Relaxed crystal structures

NiSnTe3 (P63/mmc), relaxed in r2SCAN+rVV10:
{"group": "P6_3/mmc", "cell": {"a": 4.385, "c": 16.697}, "sites": [["Ni", "2c", "1/3", "2/3", 0.25], ["Sn", "2a", 0, 0, 0], ["Te", "2d", "1/3", "2/3", 0.75], ["Te", "4f", "1/3", "2/3", 0.1002]]}

NiSnTe3 (Pnma), relaxed in r2SCAN+rVV10:
{"group": "Pnma", "cell": {"a": 9.155, "b": 3.98, "c": 14.316}, "sites": [["Ni", "4c", 0.1625, 0.25, 0.049], ["Sn", "4c", 0.5122, 0.75, 0.1673], ["Te", "4c", -0.0013, 0.75, 0.098], ["Te", "4c", 0.3222, 0.75, 0.9901], ["Te", "4c", 0.2893, 0.25, 0.2133]]}

NiSnTe3 (C2/m), relaxed in r2SCAN+rVV10:
{"group": "C2/m", "cell": {"a": 6.509, "b": 19.111, "c": 32.364, "beta": 93.18}, "sites": [["Ni", "2a", 0, 0, 0], ["Ni", "4g", 0, 0.1998, 0], ["Ni", "4g", 0, 0.4002, 0], ["Te", "4i", 0.6755, 0, 0.0408], ["Te", "8j", 0.6763, 0.2001, 0.0413], ["Te", "8j", 0.676, 0.4001, 0.0411], ["Te", "4i", 0.3601, 0, 0.1258], ["Te", "8j", 0.3587, 0.2001, 0.1264], ["Te", "8j", 0.3583, 0.4003, 0.1253], ["Ni", "4i", 0.0381, 0, 0.1662], ["Ni", "8j", 0.0325, 0.1996, 0.1663], ["Ni", "8j", 0.0361, 0.3996, 0.167], ["Te", "4i", 0.7203, 0, 0.2081], ["Te", "8j", 0.7073, 0.2012, 0.2079], ["Te", "8j", 0.7128, 0.3988, 0.2081], ["Sn", "4i", 0.8943, 0, 0.3046], ["Sn", "8j", 0.8968, 0.3341, 0.3046], ["Te", "4i", 0.4377, 0, 0.308], ["Te", "8j", 0.9423, 0.1666, 0.3084], ["Te", "4i", 0.9702, 0, 0.401], ["Te", "8j", 0.9724, 0.3333, 0.4003], ["Sn", "4i", 0.4491, 0, 0.4011], ["Sn", "8j", 0.9497, 0.1665, 0.4014], ["Sn", "2c", 0, 0, 0.5], ["Sn", "4h", 0, 0.3336, 0.5], ["Te", "2d", 0, 0.5, 0.5], ["Te", "4h", 0, 0.1668, 0.5]]}

NiSnTe3 (P3), relaxed in r2SCAN+rVV10:
{"group": "P3", "cell": {"a": 7.661, "c": 32.176}, "sites": [["Te", "1c", "2/3", "1/3", 0], ["Te", "3d", 0.1732, 0.335, 0.0006], ["Ni", "1a", 0, 0, 0.0405], ["Ni", "3d", 0.4946, 0.0011, 0.0413], ["Te", "1b", "1/3", "2/3", 0.0811], ["Te", "3d", 0.3326, 0.1724, 0.0812], ["Te", "1c", "2/3", "1/3", 0.1658], ["Te", "3d", 0.1663, 0.333, 0.1662], ["Ni", "1a", 0, 0, 0.2067], ["Ni", "3d", 0.5007, 0, 0.2067], ["Te", "1b", "1/3", "2/3", 0.2475], ["Te", "3d", 0.333, 0.1647, 0.2477], ["Te", "1c", "2/3", "1/3", 0.3302], ["Te", "3d", 0.165, 0.3324, 0.3302], ["Ni", "1a", 0, 0, 0.3711], ["Ni", "3d", 0.5004, 0.0021, 0.3713], ["Te", "1b", "1/3", "2/3", 0.4094], ["Te", "3d", 0.3312, 0.1691, 0.4139], ["Sn", "1a", 0, 0, 0.4906], ["Sn", "1b", "1/3", "2/3", 0.5052], ["Sn", "1c", "2/3", "1/3", 0.4948], ["Te", "3d", 0.3335, 0.0097, 0.5478], ["Sn", "3d", 0.6666, 0.0008, 0.6154], ["Te", "1a", 0, 0, 0.6653], ["Te", "1b", "1/3", "2/3", 0.6654], ["Te", "1c", "2/3", "1/3", 0.6656], ["Sn", "3d", 0.3332, -0.0004, 0.734], ["Te", "3d", 0.6668, 0.0003, 0.7836], ["Sn", "1a", 0, 0, 0.8549], ["Sn", "1b", "1/3", "2/3", 0.8551], ["Sn", "1c", "2/3", "1/3", 0.8529], ["Te", "3d", 0.3399, 0.0067, 0.9026]]}

NiSnTe3 (Pnma), relaxed in r2SCAN+rVV10:
{"group": "Pnma", "cell": {"a": 8.196, "b": 3.948, "c": 16.266}, "sites": [["Ni", "4c", 0.1574, 0.25, 0.0551], ["Te", "4c", 0.6228, 0.75, 0.202], ["Te", "4c", -0.0268, 0.75, 0.0905], ["Te", "4c", 0.3389, 0.75, 1.0245], ["Sn", "4c", 0.3157, 0.25, 0.196]]}

NiSnTe3 (R-3), relaxed in r2SCAN+rVV10:
{"group": "R-3", "cell": {"a": 7.024, "c": 18.925}, "sites": [["Ni", "6c", 0, 0, 0.3347], ["Sn", "6c", 0, 0, 0.0758], ["Te", "18f", 0.4132, 0.0031, 0.0799]]}

NiSnTe3 (Cm), relaxed in r2SCAN+rVV10:
{"group": "Cm", "cell": {"a": 6.539, "b": 19.097, "c": 32.342, "beta": 92.34}, "sites": [["Ni", "2a", 0, 0, 0], ["Ni", "4b", 0.0004, 0.1998, -0.0001], ["Ni", "4b", 0.0003, 0.4002, -0.0001], ["Te", "2a", 0.674, 0, 0.0407], ["Te", "4b", 0.6741, 0.2001, 0.0411], ["Te", "4b", 0.6742, 0.4, 0.0408], ["Te", "2a", 0.3266, 0, 0.9592], ["Te", "4b", 0.3268, 0.2002, 0.9586], ["Te", "4b", 0.3262, 0.4, 0.9589], ["Te", "2a", 0.3545, 0, 0.1253], ["Te", "4b", 0.3536, 0.2002, 0.1258], ["Te", "4b", 0.3526, 0.4001, 0.1247], ["Te", "2a", 0.6436, 0, 0.8752], ["Te", "4b", 0.6486, 0.2004, 0.8738], ["Te", "4b", 0.6467, 0.3997, 0.8748], ["Ni", "2a", 0.0302, 0, 0.1654], ["Ni", "4b", 0.0252, 0.1996, 0.1657], ["Ni", "4b", 0.0283, 0.3996, 0.1663], ["Ni", "2a", 0.9702, 0, 0.8355], ["Ni", "4b", 0.9762, 0.1995, 0.8331], ["Ni", "4b", 0.973, 0.4002, 0.834], ["Te", "2a", 0.7103, 0, 0.2072], ["Te", "4b", 0.6978, 0.2012, 0.2071], ["Te", "4b", 0.7027, 0.399, 0.2073], ["Te", "2a", 0.291, 0, 0.7935], ["Te", "4b", 0.3073, 0.2, 0.7917], ["Te", "4b", 0.299, 0.4008, 0.793], ["Sn", "2a", 0.8719, 0, 0.3039], ["Sn", "4b", 0.8763, 0.3338, 0.3041], ["Te", "2a", 0.4207, 0, 0.3077], ["Te", "4b", 0.9255, 0.1664, 0.3077], ["Te", "2a", 0.9467, 0, 0.4008], ["Te", "4b", 0.9486, 0.3333, 0.3994], ["Sn", "2a", 0.4178, 0, 0.4006], ["Sn", "4b", 0.9182, 0.1668, 0.4006], ["Sn", "2a", 0.9294, 0, 0.4983], ["Sn", "4b", 0.9307, 0.3335, 0.4996], ["Te", "2a", 0.4735, 0, 0.5003], ["Te", "4b", 0.9741, 0.1667, 0.4994], ["Te", "2a", 0.992, 0, 0.6], ["Te", "4b", 0.9889, 0.3332, 0.5986], ["Sn", "2a", 0.4608, 0, 0.5995], ["Sn", "4b", 0.9579, 0.1671, 0.5984], ["Sn", "2a", 0.966, 0, 0.6934], ["Sn", "4b", 0.9578, 0.3318, 0.6946], ["Te", "2a", 0.5118, 0, 0.6926], ["Te", "4b", 1.0031, 0.1675, 0.6911]]}

NiSnTe3 (P-1), relaxed in r2SCAN+rVV10:
{"group": "P-1", "cell": {"a": 7.622, "b": 7.622, "c": 32.936, "alpha": 87.89, "beta": 87.71, "gamma": 120.02}, "sites": [["Ni", "1a", 0, 0, 0], ["Ni", "1d", 0.5, 0, 0], ["Ni", "1c", 0, 0.5, 0], ["Ni", "1e", 0.5, 0.5, 0], ["Te", "2i", 0.3204, 0.6539, 0.0401], ["Te", "2i", 0.32, 0.1533, 0.0404], ["Te", "2i", 0.8204, 0.1534, 0.0402], ["Te", "2i", 0.8199, 0.6535, 0.0402], ["Te", "2i", 0.6249, 0.2878, 0.1222], ["Te", "2i", 0.1299, 0.2993, 0.1222], ["Te", "2i", 0.6247, 0.7932, 0.1216], ["Te", "2i", 0.119, 0.7937, 0.1223], ["Ni", "2i", 0.9454, -0.0451, 0.162], ["Ni", "2i", 0.4374, -0.0598, 0.162], ["Ni", "2i", 0.9444, 0.4471, 0.1629], ["Ni", "2i", 0.4516, 0.4459, 0.162], ["Te", "2i", 0.2672, 0.5919, 0.2025], ["Te", "2i", 0.2643, 0.0999, 0.2034], ["Te", "2i", 0.7538, 0.0983, 0.2026], ["Te", "2i", 0.773, 0.6117, 0.2026], ["Sn", "2i", 0.9206, 0.0635, 0.2882], ["Sn", "2i", 0.2418, 0.7583, 0.2884], ["Sn", "2i", 0.5483, 0.3849, 0.2883], ["Te", "2i", 0.2183, 0.0515, 0.3443], ["Te", "2i", 0.8896, 0.3882, 0.3305], ["Te", "2i", 0.5544, 0.7201, 0.334], ["Sn", "2i", 0.5306, 0.0304, 0.4088], ["Sn", "2i", 0.8635, 0.6964, 0.4089], ["Sn", "2i", 0.1955, 0.3625, 0.4088], ["Te", "2i", 0.8492, 0.0132, 0.4558], ["Te", "2i", 0.1822, 0.6841, 0.4555], ["Te", "2i", 0.5113, 0.3461, 0.4554]]}

NiSnTe3 (P21/m), relaxed in r2SCAN+rVV10:
{"group": "P2_1/m", "cell": {"a": 6.604, "b": 3.985, "c": 40.723, "beta": 91.22}, "sites": [["Ni", "2e", 0.2504, 0.25, 0.3078], ["Ni", "2e", 0.2509, 0.25, 0.4363], ["Ni", "2e", 0.2495, 0.25, 0.5638], ["Ni", "2e", 0.2453, 0.25, 0.6918], ["Sn", "2e", 0.0825, 0.25, 0.0907], ["Sn", "2e", 0.4401, 0.25, 0.9684], ["Sn", "2e", 0.6166, 0.25, 0.8534], ["Sn", "2e", 0.9032, 0.25, 0.2095], ["Te", "2e", 0.1663, 0.25, 0.8416], ["Te", "2e", 0.3431, 0.25, 0.1977], ["Te", "2e", 0.5866, 0.25, 0.2778], ["Te", "2e", 0.5823, 0.25, 0.4045], ["Te", "2e", 0.5811, 0.25, 0.5322], ["Te", "2e", 0.581, 0.25, 0.6608], ["Te", "2e", 0.628, 0.25, 0.0822], ["Te", "2e", 0.8833, 0.25, 0.9607], ["Te", "2e", 0.9208, 0.25, 0.3399], ["Te", "2e", 0.9189, 0.25, 0.468], ["Te", "2e", 0.917, 0.25, 0.5952], ["Te", "2e", 0.9151, 0.25, 0.7247]]}
